Relaxed structures from a DFT study of an adlayer of TiCp on Si-terminated C54-TiSi2(111)

They can include metastable forms and reference structures, such as a clean host or a free molecule. Learned potentials proposed many of the starting structures, and made any amorphous part.

A slab (C35H35Si64Ti39), relaxed in rev-vdW-DF2 with the first 40 atoms held:
173
Lattice="13.9682 0 0 -5.9337 13.0041 0 0 0 25" pbc="T T F"
Si 10.981 0.555 6
Si 1.509 2.181 6
Si 6.006 3.806 6
Si 10.502 5.432 6
Si 1.03 7.057 6
Si 5.526 8.683 6
Si -3.946 10.308 6
Si 0.551 11.934 6
Si 8.08 1.548 6.934
Si -1.392 3.174 6.934
Si 3.104 4.799 6.934
Si 7.601 6.425 6.934
Si -1.871 8.05 6.934
Si 2.625 9.676 6.934
Si 7.122 11.301 6.934
Si -2.35 12.927 6.934
Ti 13.449 0.798 7.256
Ti 3.977 2.423 7.256
Ti 8.473 4.049 7.256
Ti -0.999 5.674 7.256
Ti 3.498 7.3 7.256
Ti 7.994 8.925 7.256
Ti -1.478 10.551 7.256
Ti 3.019 12.176 7.256
Ti 6.051 0.165 8.19
Ti 10.548 1.791 8.19
Ti 1.076 3.416 8.19
Ti 5.572 5.042 8.19
Ti 10.068 6.667 8.19
Ti 0.597 8.293 8.19
Ti 5.093 9.918 8.19
Ti -4.379 11.544 8.19
Si 1.948 1.04 8.512
Si 6.445 2.666 8.512
Si 10.941 4.291 8.512
Si 1.469 5.917 8.512
Si 5.965 7.542 8.512
Si -3.506 9.168 8.512
Si 0.99 10.793 8.512
Si 5.486 12.419 8.512
Si 8.508 0.445 9.441
Si 3.055 8.565 9.448
Si 7.537 10.195 9.443
Si -1.926 11.824 9.433
Si 13 2.066 9.457
Si 3.531 3.685 9.462
Si 8.038 5.291 9.453
Si -1.449 6.928 9.458
Si 3.851 6.153 9.749
Si 8.331 7.773 9.7
Si -1.154 9.408 9.71
Si 3.36 11.038 9.702
Si 7.878 12.663 9.724
Si 4.341 1.286 9.757
Si 8.845 2.906 9.769
Si -0.648 4.527 9.769
Si 10.867 0.641 10.508
Si 5.434 8.783 10.502
Si 1.4 2.273 10.572
Si 5.903 3.875 10.567
Si 10.408 5.524 10.617
Si 0.916 7.146 10.552
Si -4.027 10.434 10.57
Si 0.427 12.025 10.557
Ti 6.32 6.399 11.008
Ti -3.197 8.05 10.987
Ti 1.287 9.646 11.011
Ti -3.592 12.923 11.047
Ti 6.846 1.509 11.082
Ti 11.322 3.15 11.09
Ti 1.842 4.8 11.055
Ti 5.855 11.277 11.161
Ti 13.386 0.903 11.891
Ti 3.911 2.553 11.935
Ti 8.42 4.132 11.944
Ti 3.492 7.402 11.913
Ti 7.967 8.969 11.872
Ti -1.584 10.645 11.902
Ti 2.893 12.277 11.879
Ti -1.021 5.768 11.954
Si 3.728 9.951 12.182
Si 8.257 11.531 12.207
Si -0.774 8.316 12.341
Si 4.576 0.169 12.444
Si 8.788 6.653 12.408
Si 9.089 1.786 12.539
Si -0.382 3.414 12.653
Si 4.161 5.091 12.666
Si 11.06 0.415 12.856
Si 5.667 8.608 12.851
Si 1.587 2.051 12.994
Si 6.108 3.743 12.994
Si 1.198 7.042 12.971
Si -3.878 10.13 13.02
Si 0.59 11.84 12.99
Si 10.665 5.224 13.068
Ti 6.419 6.386 13.81
Ti -2.893 7.9 13.795
Ti 1.863 9.703 13.791
Ti 6.428 1.351 13.894
Ti 11.153 2.803 13.941
Ti 1.774 4.63 13.854
Ti -4.138 12.598 13.887
H 6.917 12.124 14.697
H 4.678 10.519 14.808
H 3.648 1.608 15.009
H 8.291 8.345 15.042
H -0.182 8.42 14.996
H 8.957 5.753 15.186
C 3.7 10.264 15.211
C 7.878 12.279 15.178
H -0.032 1.481 15.316
H 2.703 12.236 15.259
H 9.054 1.152 15.419
C 4.646 1.49 15.417
C 7.658 7.553 15.42
H 3.818 8.066 15.437
C -1.189 8.252 15.36
H -1.962 10.327 15.444
C 0.424 0.522 15.523
H 5.328 3.604 15.536
H -1.339 6.034 15.526
C 8.012 6.182 15.492
H 8.568 10.202 15.464
C 2.656 11.177 15.475
H 8.903 3.82 15.634
C 3.247 8.973 15.574
C -2.131 9.27 15.616
C 8.768 11.258 15.582
H -1.05 12.281 15.637
C 5.305 0.274 15.735
C 9.871 1.813 15.677
C 5.539 2.554 15.683
H -0.555 4.374 15.745
C 1.116 5.847 15.747
H 0.609 6.792 15.671
C -1.788 7.005 15.656
C 9.786 3.221 15.81
C 0.5 4.579 15.828
H 3.252 6.441 15.787
C 11.205 1.419 15.931
C 2.513 5.661 15.85
C 6.317 7.685 15.85
H 11.576 0.4 15.964
C 1.517 3.612 16
C 2.761 4.282 16.017
C 6.897 5.47 15.983
H 5.781 8.621 15.96
C 1.555 10.457 16.02
C -3.099 7.258 16.125
C -3.313 8.653 16.099
C 1.933 9.093 16.096
C 1.671 0.261 16.158
C 6.598 0.599 16.219
C 6.743 2.003 16.186
H 1.37 2.557 16.153
C 11.944 2.589 16.238
C 11.07 3.702 16.164
H 3.717 3.815 16.189
H 6.884 4.421 16.232
C 5.843 6.391 16.193
C -4.069 11.866 16.189
H 11.323 4.728 16.403
H 0.608 10.863 16.362
H 7.606 2.544 16.55
H 10.17 6.53 16.514
H 9.769 9.148 16.475
H 2.36 0.981 16.588
H -0.998 2.612 16.582
H 4.883 6.149 16.634
H 1.35 8.304 16.554
H 1.394 12.913 16.623
H -3.231 11.362 16.655

A slab (C35H35Si64Ti39), relaxed in rev-vdW-DF2 with the first 40 atoms held:
173
Lattice="13.9682 0 0 -5.9337 13.0041 0 0 0 25" pbc="T T F"
Si 10.981 0.555 6
Si 1.509 2.181 6
Si 6.006 3.806 6
Si 10.502 5.432 6
Si 1.03 7.057 6
Si 5.526 8.683 6
Si -3.946 10.308 6
Si 0.551 11.934 6
Si 8.08 1.548 6.934
Si -1.392 3.174 6.934
Si 3.104 4.799 6.934
Si 7.601 6.425 6.934
Si -1.871 8.05 6.934
Si 2.625 9.676 6.934
Si 7.122 11.301 6.934
Si -2.35 12.927 6.934
Ti 13.449 0.798 7.256
Ti 3.977 2.423 7.256
Ti 8.473 4.049 7.256
Ti -0.999 5.674 7.256
Ti 3.498 7.3 7.256
Ti 7.994 8.925 7.256
Ti -1.478 10.551 7.256
Ti 3.019 12.176 7.256
Ti 6.051 0.165 8.19
Ti 10.548 1.791 8.19
Ti 1.076 3.416 8.19
Ti 5.572 5.042 8.19
Ti 10.068 6.667 8.19
Ti 0.597 8.293 8.19
Ti 5.093 9.918 8.19
Ti -4.379 11.544 8.19
Si 1.948 1.04 8.512
Si 6.445 2.666 8.512
Si 10.941 4.291 8.512
Si 1.469 5.917 8.512
Si 5.965 7.542 8.512
Si -3.506 9.168 8.512
Si 0.99 10.793 8.512
Si 5.486 12.419 8.512
Si 8.505 0.446 9.443
Si 3.054 8.563 9.446
Si 7.541 10.194 9.442
Si -1.927 11.82 9.432
Si 13 2.063 9.457
Si 3.536 3.679 9.456
Si 8.034 5.291 9.452
Si -1.448 6.927 9.46
Si 3.847 6.148 9.737
Si 8.334 7.774 9.698
Si -1.153 9.405 9.712
Si 3.36 11.037 9.699
Si 7.883 12.66 9.726
Si 4.347 1.285 9.753
Si 8.84 2.905 9.771
Si -0.646 4.525 9.77
Si 10.867 0.638 10.514
Si 5.433 8.787 10.491
Si 1.402 2.259 10.567
Si 5.907 3.885 10.616
Si 10.396 5.519 10.601
Si 0.916 7.145 10.568
Si -4.022 10.426 10.578
Si 0.428 12.033 10.564
Ti 1.842 4.792 11.043
Ti 6.32 6.409 10.982
Ti -3.192 8.043 11.002
Ti 1.287 9.651 11
Ti 6.841 1.517 11.093
Ti 11.325 3.148 11.088
Ti -3.58 12.911 11.059
Ti 5.854 11.273 11.163
Ti 13.374 0.89 11.891
Ti 3.902 2.528 11.93
Ti 8.396 4.134 11.947
Ti 3.498 7.394 11.903
Ti 7.969 8.97 11.869
Ti -1.573 10.63 11.912
Ti 2.9 12.274 11.875
Ti -1.012 5.756 11.962
Si 3.722 9.942 12.173
Si 8.259 11.52 12.21
Si 4.623 0.158 12.435
Si 8.763 6.656 12.425
Si -0.732 8.31 12.361
Si 9.081 1.782 12.52
Si 4.201 5.066 12.535
Si -0.394 3.397 12.673
Si 5.67 8.608 12.831
Si 11.053 0.426 12.871
Si 1.574 2.005 12.976
Si 10.65 5.248 13.039
Si 1.212 6.984 13.001
Si -3.86 10.113 13.036
Si 0.618 11.793 12.99
Si 6.095 3.68 13.086
Ti 1.736 4.571 13.821
Ti 6.413 6.388 13.789
Ti -2.833 7.875 13.809
Ti 1.86 9.633 13.785
Ti 11.125 2.84 13.925
Ti -4.181 12.584 13.911
Ti 6.472 1.276 13.951
H 4.704 10.396 14.741
H 6.875 12.039 14.728
H 3.758 0.852 15.11
H -0.076 7.866 15.081
H 8.489 8.098 15.127
C 3.737 10.133 15.165
C 7.838 12.217 15.199
H 8.559 3.376 15.317
H 8.735 5.427 15.326
H 3.838 7.929 15.297
H 2.76 12.105 15.282
H 9.382 0.825 15.441
H -0.138 1.423 15.358
H 4.251 4.795 15.363
C -1.104 7.906 15.416
C 4.76 0.974 15.501
C 7.719 7.411 15.455
C 3.283 8.836 15.499
H -1.529 10.098 15.478
H 8.603 10.159 15.455
C 2.715 11.047 15.491
C 0.345 0.475 15.556
H 2.945 2.449 15.599
C 9.537 3.039 15.636
C 3.209 4.655 15.61
H -1.633 5.75 15.558
C 7.851 6.001 15.567
C -1.866 9.079 15.641
C 8.766 11.222 15.588
H -0.486 11.876 15.596
C 9.98 1.696 15.674
C 2.518 3.429 15.71
C -1.92 6.786 15.69
C 5.39 2.195 15.848
H 4.938 3.17 15.838
C 2.276 5.697 15.818
H 2.498 6.747 15.812
C 6.393 7.759 15.796
C -0.268 12.924 15.753
H 5.993 8.766 15.853
C 11.343 1.686 16.048
C 1.16 3.713 15.98
C 10.624 3.864 16.002
C 6.605 5.48 15.993
H 0.395 2.972 16.134
C 1.008 5.116 16.052
C 5.705 6.566 16.13
C -3.187 7.265 16.108
C -3.154 8.677 16.075
C 1.988 8.957 16.072
C 1.632 10.324 16.062
C 1.596 0.254 16.189
H 11.946 0.798 16.202
C 11.745 3.033 16.246
H 6.397 4.445 16.227
H 10.587 4.93 16.15
C -4.085 11.864 16.19
C 6.856 0.491 16.276
C 6.683 1.888 16.331
H 0.101 5.659 16.285
H -3.955 9.318 16.415
H 4.69 6.504 16.506
H 9.94 6.686 16.463
H 1.386 8.168 16.51
H 0.725 10.725 16.496
H -1.269 3.382 16.619
H -3.204 11.386 16.612
H 2.224 1.003 16.656
H 7.397 2.588 16.749
H 1.78 12.964 16.667

A slab (C40H40Si64Ti40, net moment 2.3 μB), relaxed in rev-vdW-DF2 with the first 40 atoms held:
184
Lattice="13.9682 0 0 -5.9337 13.0041 0 0 0 25" pbc="T T F"
Si 10.981 0.555 6
Si 1.509 2.181 6
Si 6.006 3.806 6
Si 10.502 5.432 6
Si 1.03 7.057 6
Si 5.526 8.683 6
Si -3.946 10.308 6
Si 0.551 11.934 6
Si 8.08 1.548 6.934
Si -1.392 3.174 6.934
Si 3.104 4.799 6.934
Si 7.601 6.425 6.934
Si -1.871 8.05 6.934
Si 2.625 9.676 6.934
Si 7.122 11.301 6.934
Si -2.35 12.927 6.934
Ti 13.449 0.798 7.256
Ti 3.977 2.423 7.256
Ti 8.473 4.049 7.256
Ti -0.999 5.674 7.256
Ti 3.498 7.3 7.256
Ti 7.994 8.925 7.256
Ti -1.478 10.551 7.256
Ti 3.019 12.176 7.256
Ti 6.051 0.165 8.19
Ti 10.548 1.791 8.19
Ti 1.076 3.416 8.19
Ti 5.572 5.042 8.19
Ti 10.068 6.667 8.19
Ti 0.597 8.293 8.19
Ti 5.093 9.918 8.19
Ti -4.379 11.544 8.19
Si 1.948 1.04 8.512
Si 6.445 2.666 8.512
Si 10.941 4.291 8.512
Si 1.469 5.917 8.512
Si 5.965 7.542 8.512
Si -3.506 9.168 8.512
Si 0.99 10.793 8.512
Si 5.486 12.419 8.512
Si 3.541 3.683 9.443
Si -1.454 6.908 9.439
Si 7.55 10.175 9.439
Si -1.938 11.816 9.418
Si 8.499 0.434 9.469
Si 13.004 2.056 9.451
Si 8.03 5.281 9.455
Si 3.043 8.555 9.466
Si 4.325 1.29 9.689
Si 8.348 7.753 9.713
Si -1.128 9.394 9.694
Si 7.855 12.661 9.672
Si 8.862 2.892 9.804
Si -0.641 4.522 9.75
Si 3.86 6.14 9.759
Si 3.345 11.042 9.765
Si 10.871 0.657 10.548
Si -4.001 10.404 10.507
Si 1.446 2.298 10.581
Si 0.894 7.138 10.582
Si 5.403 8.804 10.561
Si 0.515 12.018 10.646
Si 5.914 3.932 10.735
Si 10.397 5.479 10.713
Ti -3.18 8.012 10.923
Ti 6.756 1.516 10.972
Ti 1.854 4.807 11.03
Ti 6.329 6.459 10.975
Ti 5.804 11.29 10.999
Ti 1.307 9.63 11.065
Ti -3.663 12.899 11.069
Ti 11.407 3.128 11.189
Ti 13.402 0.84 11.878
Ti 3.902 2.467 11.899
Ti 3.518 7.385 11.944
Ti 8.028 8.945 11.897
Ti -1.529 10.544 11.867
Si 4.666 0.065 12.019
Ti 8.361 4.083 11.974
Ti -1.087 5.707 11.95
Ti 2.883 12.342 12.001
Si 8.266 11.482 12.062
Si -0.125 3.37 12.331
Si 3.872 9.966 12.324
Si 4.218 4.947 12.429
Si -0.757 8.202 12.369
Si 8.813 6.556 12.505
Si -3.77 10.014 12.826
Si 11.082 0.42 12.914
Si 5.778 8.489 12.948
Si 1.642 1.812 12.984
Si 1.226 6.892 13.001
Si 6.18 3.148 13.126
Si 0.704 11.403 13.077
Si 8.157 1.751 13.154
Si 10.636 4.951 13.172
Ti 6.357 5.857 13.648
Ti -3.052 7.749 13.744
Ti 6.502 11.198 13.748
Ti 1.8 4.412 13.821
Ti 1.993 9.391 13.918
Ti 5.892 0.68 14.058
Ti 10.336 2.577 14.176
H -4.618 11.735 14.37
H -2.503 12.123 14.459
H 3.319 1.802 14.813
H 13.5 0.61 15.011
H 4.045 11.323 15.043
C 8.471 11.571 15.01
H -0.866 4.535 15.148
H -0.915 9.285 15.148
H 8.389 9.356 15.185
C -1.919 12.7 15.189
H -0.893 6.602 15.348
H 4.605 8.727 15.331
C 3.961 1.123 15.379
C 7.931 10.312 15.401
C 3.374 10.563 15.433
C 7.542 12.594 15.395
C 0.158 4.473 15.502
C -1.741 8.657 15.465
H 7.296 3.712 15.58
H 4.671 4.255 15.591
C 6.859 4.698 15.631
C 7.558 5.929 15.646
H 8.627 6.053 15.554
C -1.72 7.245 15.577
C 3.666 9.189 15.6
H 0.472 2.272 15.674
C 0.88 3.278 15.739
C 5.471 4.981 15.659
C 1.041 5.561 15.745
C 5.314 6.383 15.704
H 0.805 6.616 15.721
H 4.369 6.904 15.679
C 6.603 6.976 15.703
H 6.821 8.036 15.727
C -3.057 9.095 15.753
H -3.387 10.129 15.805
C -3.016 6.811 15.946
C 2.045 10.781 15.856
H -0.466 11.185 15.937
H 1.568 11.748 15.869
C -0.748 12.226 15.854
H 9.906 0.171 15.971
C 10.085 1.231 16.102
H 8.001 1.994 16.133
C 2.201 3.629 16.122
C 2.296 5.035 16.121
H 10.658 5.784 16.119
C 10.126 7.952 16.055
C 2.521 8.558 16.138
C 6.705 10.555 16.067
C 6.452 11.944 16.052
C 5.102 1.503 16.154
C 11.331 1.904 16.24
C 9.063 2.207 16.177
H 12.317 1.462 16.272
C 9.671 3.474 16.348
C 1.51 9.537 16.292
Ti -4.048 12.971 16.31
H 2.977 2.948 16.447
C 11.072 3.283 16.389
H 3.162 5.599 16.436
H 2.438 7.52 16.429
H 9.09 7.953 16.377
C 5.834 0.33 16.455
H 5.34 2.502 16.507
H 9.154 4.409 16.505
H 6.064 9.818 16.543
H 5.612 12.418 16.539
H 11.819 4.048 16.574
H 0.527 9.361 16.722
H 6.728 0.288 17.075
H 8.773 10.78 18.027
H -2.509 11.071 18.104
C -4.656 11.715 18.156
C -3.244 11.869 18.191
C 0.691 0.003 18.304
H 13.594 0.222 18.316
C 2.97 0.249 18.361
H 3.96 0.695 18.395
C 1.739 0.955 18.427
H 1.617 2.029 18.549

A slab (C40H40Si64Ti40, net moment 0.4 μB), relaxed in rev-vdW-DF2 with the first 40 atoms held:
184
Lattice="13.9682 0 0 -5.9337 13.0041 0 0 0 25" pbc="T T F"
Si 10.981 0.555 6
Si 1.509 2.181 6
Si 6.006 3.806 6
Si 10.502 5.432 6
Si 1.03 7.057 6
Si 5.526 8.683 6
Si -3.946 10.308 6
Si 0.551 11.934 6
Si 8.08 1.548 6.934
Si -1.392 3.174 6.934
Si 3.104 4.799 6.934
Si 7.601 6.425 6.934
Si -1.871 8.05 6.934
Si 2.625 9.676 6.934
Si 7.122 11.301 6.934
Si -2.35 12.927 6.934
Ti 13.449 0.798 7.256
Ti 3.977 2.423 7.256
Ti 8.473 4.049 7.256
Ti -0.999 5.674 7.256
Ti 3.498 7.3 7.256
Ti 7.994 8.925 7.256
Ti -1.478 10.551 7.256
Ti 3.019 12.176 7.256
Ti 6.051 0.165 8.19
Ti 10.548 1.791 8.19
Ti 1.076 3.416 8.19
Ti 5.572 5.042 8.19
Ti 10.068 6.667 8.19
Ti 0.597 8.293 8.19
Ti 5.093 9.918 8.19
Ti -4.379 11.544 8.19
Si 1.948 1.04 8.512
Si 6.445 2.666 8.512
Si 10.941 4.291 8.512
Si 1.469 5.917 8.512
Si 5.965 7.542 8.512
Si -3.506 9.168 8.512
Si 0.99 10.793 8.512
Si 5.486 12.419 8.512
Si 12.994 2.074 9.442
Si 3.532 3.685 9.442
Si -1.448 6.937 9.449
Si 3.036 8.574 9.443
Si 8.514 0.437 9.461
Si 7.994 5.325 9.468
Si 7.571 10.163 9.454
Si -1.921 11.804 9.463
Si 4.311 1.289 9.737
Si 8.823 2.9 9.707
Si -0.652 4.535 9.693
Si 3.855 6.171 9.748
Si 7.867 12.634 9.682
Si 8.371 7.772 9.755
Si -1.125 9.398 9.758
Si 3.374 11.04 9.776
Si 10.907 0.655 10.539
Si 10.385 5.518 10.521
Si 5.394 8.759 10.475
Si 1.479 2.277 10.61
Si 5.872 3.942 10.583
Si 0.913 7.163 10.572
Si -4.02 10.386 10.629
Si 0.433 12.043 10.591
Ti 6.739 1.56 10.998
Ti 1.812 4.794 10.98
Ti 1.359 9.677 11.036
Ti 5.863 11.26 11.032
Ti -3.643 12.918 11.016
Ti -3.102 7.999 11.091
Ti 11.315 3.152 11.206
Ti 6.343 6.425 11.213
Ti 13.502 0.788 11.812
Ti 8.376 4.141 11.857
Ti -1.074 5.718 11.894
Ti 3.378 7.433 11.914
Ti 7.956 9.003 11.905
Ti 3.033 12.319 11.947
Ti 3.865 2.469 11.986
Ti -1.496 10.594 11.95
Si -0.131 3.37 12.087
Si 9.182 1.827 12.243
Si 4.779 0.141 12.427
Si 8.732 6.68 12.389
Si 8.343 11.482 12.44
Si 4.029 5.021 12.478
Si -0.86 8.22 12.635
Si 3.598 9.984 12.63
Si 5.604 8.777 12.791
Si 11.232 0.582 12.945
Si 10.594 5.249 12.884
Si 6.111 3.639 12.976
Si 1.094 6.776 12.962
Si 0.757 11.726 13.008
Si -3.793 9.992 13.079
Si 1.611 1.801 13.192
Ti 1.698 4.361 13.727
Ti 7.183 1.366 13.771
Ti 5.873 11.217 13.801
Ti 1.243 9.313 13.851
Ti -3.315 12.55 13.851
Ti -3.31 7.63 14.002
Ti -0.764 2.219 14.187
H 6.224 7.283 14.348
H 9.998 1.819 14.785
Ti 4.84 4.773 14.937
H 7.779 5.255 14.865
H 2.82 5.492 15.036
H -0.623 11.894 15.021
H 11.308 4.334 15.098
H 3.043 12.383 15.123
C 9.026 1.591 15.206
H 3.586 2.843 15.218
H -0.057 5.024 15.193
C 6.097 6.632 15.207
H 8.159 10.036 15.22
C 8.485 0.303 15.408
H 2.37 7.001 15.433
C -1.599 12.156 15.407
H 7.903 12.719 15.393
H 4.434 1.344 15.543
C 12.1 3.746 15.541
C -0.475 4.065 15.529
C 6.936 5.529 15.489
H -2.519 10.174 15.545
C 7.273 10.579 15.528
C 8.083 2.544 15.638
H 8.242 3.609 15.601
C 1.923 7.954 15.629
H 3.698 9.264 15.551
C 7.127 11.992 15.603
C 3.846 0.448 15.671
H 8.117 7.487 15.729
C 2.638 9.161 15.719
C -2.617 11.234 15.688
H 9.658 5.253 15.775
H -0.239 7.475 15.817
C 0.551 8.214 15.85
C 2.627 4.763 15.879
C 10 6.277 15.877
C 9.186 7.438 15.872
H 5.837 8.934 15.943
C 6.023 9.996 15.852
C 5.783 12.272 15.948
C 7.193 0.464 15.985
C 1.708 10.188 16.02
H 11.27 0.238 16.099
C 2.503 0.327 16.11
C 6.943 1.849 16.122
C 3.394 3.537 16.054
C -2.633 6.683 16.137
C 10.011 8.547 16.144
C 0.422 9.604 16.094
C 5.107 11.046 16.106
C -3.755 11.95 16.128
C 11.933 2.532 16.238
C 0.202 3.01 16.203
C 5.11 6.708 16.22
H 1.942 11.219 16.226
H -1.777 6.029 16.251
H 4.298 7.421 16.297
C -2.631 8.081 16.306
H -4.307 9.553 16.314
H -0.489 10.145 16.32
H 0.59 12.69 16.325
H 1.854 1.132 16.423
H 1.255 2.957 16.422
H 4.084 10.953 16.442
H 10.979 2.09 16.501
H -4.688 11.532 16.481
C -0.755 2.058 16.612
H 6.052 2.287 16.56
H -1.777 8.675 16.597
C 6.488 4.943 16.699
C 5.358 5.661 17.14
H 13.422 1.143 17.161
H 6.921 4.096 17.219
C 2.195 5.164 17.173
C 3.304 3.181 17.424
H 1.659 6.082 17.407
H 3.712 2.273 17.864
H 4.751 5.422 18.007
C 2.576 4.179 18.094
H 2.36 4.197 19.161

A slab (C40H40Si64Ti40), relaxed in rev-vdW-DF2 with the first 40 atoms held:
184
Lattice="13.9682 0 0 -5.9337 13.0041 0 0 0 25" pbc="T T F"
Si 10.981 0.555 6
Si 1.509 2.181 6
Si 6.006 3.806 6
Si 10.502 5.432 6
Si 1.03 7.057 6
Si 5.526 8.683 6
Si -3.946 10.308 6
Si 0.551 11.934 6
Si 8.08 1.548 6.934
Si -1.392 3.174 6.934
Si 3.104 4.799 6.934
Si 7.601 6.425 6.934
Si -1.871 8.05 6.934
Si 2.625 9.676 6.934
Si 7.122 11.301 6.934
Si -2.35 12.927 6.934
Ti 13.449 0.798 7.256
Ti 3.977 2.423 7.256
Ti 8.473 4.049 7.256
Ti -0.999 5.674 7.256
Ti 3.498 7.3 7.256
Ti 7.994 8.925 7.256
Ti -1.478 10.551 7.256
Ti 3.019 12.176 7.256
Ti 6.051 0.165 8.19
Ti 10.548 1.791 8.19
Ti 1.076 3.416 8.19
Ti 5.572 5.042 8.19
Ti 10.068 6.667 8.19
Ti 0.597 8.293 8.19
Ti 5.093 9.918 8.19
Ti -4.379 11.544 8.19
Si 1.948 1.04 8.512
Si 6.445 2.666 8.512
Si 10.941 4.291 8.512
Si 1.469 5.917 8.512
Si 5.965 7.542 8.512
Si -3.506 9.168 8.512
Si 0.99 10.793 8.512
Si 5.486 12.419 8.512
Si 8.505 0.424 9.441
Si 12.987 2.059 9.444
Si -1.449 6.926 9.449
Si 3.056 8.561 9.444
Si 7.545 10.173 9.449
Si 3.522 3.684 9.451
Si 8.028 5.315 9.461
Si -1.932 11.793 9.464
Si 4.296 1.271 9.731
Si 8.822 2.901 9.709
Si -0.647 4.53 9.721
Si 8.36 7.77 9.745
Si -1.111 9.391 9.75
Si 3.386 11.026 9.746
Si 7.863 12.652 9.71
Si 3.871 6.138 9.777
Si 10.871 0.642 10.506
Si 5.898 3.917 10.475
Si 1.45 2.285 10.595
Si 5.43 8.764 10.614
Si -4.088 10.399 10.554
Si 0.422 12.032 10.561
Si 10.44 5.524 10.653
Si 0.909 7.182 10.678
Ti 6.733 1.522 10.945
Ti 1.803 4.79 10.995
Ti -3.123 8.056 11.028
Ti 1.35 9.704 11.007
Ti 5.862 11.28 11.031
Ti -3.661 12.902 11.033
Ti 11.303 3.124 11.189
Ti 6.399 6.408 11.194
Ti 13.41 0.799 11.895
Ti 3.85 2.507 11.936
Ti 8.346 4.117 11.88
Ti -1.069 5.727 11.921
Ti 3.432 7.48 11.865
Ti 7.922 8.97 11.921
Ti -1.463 10.601 11.939
Ti 2.99 12.274 11.909
Si 9.118 1.794 12.223
Si -0.203 3.341 12.151
Si 8.901 6.598 12.318
Si 4.713 0.168 12.406
Si -0.661 8.196 12.529
Si 3.77 9.972 12.535
Si 8.26 11.485 12.514
Si 5.973 3.721 12.784
Si 3.714 5.013 12.777
Si 11.094 0.49 12.862
Si -3.753 10.101 12.924
Si 0.732 11.802 12.969
Si 1.571 1.875 13.073
Si 1.345 6.618 13.076
Si 5.629 8.514 13.067
Si 10.625 4.954 13.15
Ti 7.063 1.544 13.709
Ti 1.499 9.265 13.747
Ti -3.122 7.604 13.805
Ti -3.414 12.67 13.839
Ti 5.878 11.239 13.873
Ti 1.344 4.283 14.057
H -1.498 3.59 14.325
H 6.602 5.813 14.462
Ti 3.712 6.767 14.566
H 9.634 2.743 14.788
C -0.695 3.825 15.04
H -0.572 6.073 14.989
H 8.048 7.695 15.037
H -0.716 12.85 15.064
H 9.197 0.124 15.187
C 8.72 2.289 15.165
C 5.859 5.96 15.245
H 7.995 12.79 15.247
H 4.813 3.989 15.331
C 8.501 0.915 15.436
H 0.136 1.816 15.435
C 9.075 7.705 15.381
H -4.385 9.88 15.399
C -1.727 12.812 15.44
C 7.55 2.997 15.534
H 7.413 4.071 15.478
C -0.299 5.15 15.513
H -2.125 10.634 15.489
H 11.489 0.81 15.627
H 3.635 1.965 15.579
C 0.242 2.885 15.565
H 9.48 5.535 15.628
C 9.893 8.859 15.551
C 7.129 12.24 15.586
C 3.376 0.92 15.723
C 4.899 5.011 15.684
C 9.858 6.579 15.704
H 3.81 9.387 15.716
C 1.865 10.458 15.743
H 2.164 11.491 15.658
C -2.462 11.634 15.698
C 5.828 12.771 15.749
H -0.286 7.901 15.837
C 1.93 8.175 15.791
C 0.561 8.572 15.803
C 2.732 9.345 15.766
C 0.53 9.985 15.791
H -0.345 10.618 15.826
H 6.245 8.06 15.864
H 7.888 10.137 15.858
C 7.077 10.85 15.873
C 7.199 0.776 15.986
C 6.606 2.061 16.034
C -2.794 7.036 16.043
H 2.222 7.138 16.007
C 5.65 7.162 15.969
C -2.793 8.447 15.986
Ti 11.452 4.827 16.057
C 4.974 11.712 16.149
C 2.138 0.417 16.188
C 5.747 10.536 16.232
C -3.743 12.013 16.17
C 0.888 4.965 16.305
H -1.967 9.068 16.304
H 5.624 2.287 16.437
C 1.187 3.587 16.355
H 3.934 11.793 16.436
H 0.815 12.869 16.364
H -4.526 11.369 16.548
H 1.312 0.989 16.585
H -1.936 6.532 16.591
H 5.407 9.585 16.616
C 4.094 5.633 16.669
H 2.016 3.14 16.902
H 1.369 5.74 16.887
C 4.569 6.964 16.852
H 10.463 1.991 17
H 3.314 5.15 17.248
C 10.771 2.946 17.41
H 8.835 4.045 17.526
H 4.161 7.694 17.548
H -0.995 2.706 17.688
C 9.907 4.028 17.703
C 12.086 3.324 17.78
C -1.924 4.648 18.298
C 10.684 5.074 18.264
H 10.309 6.043 18.584
H -1.077 5.207 18.69
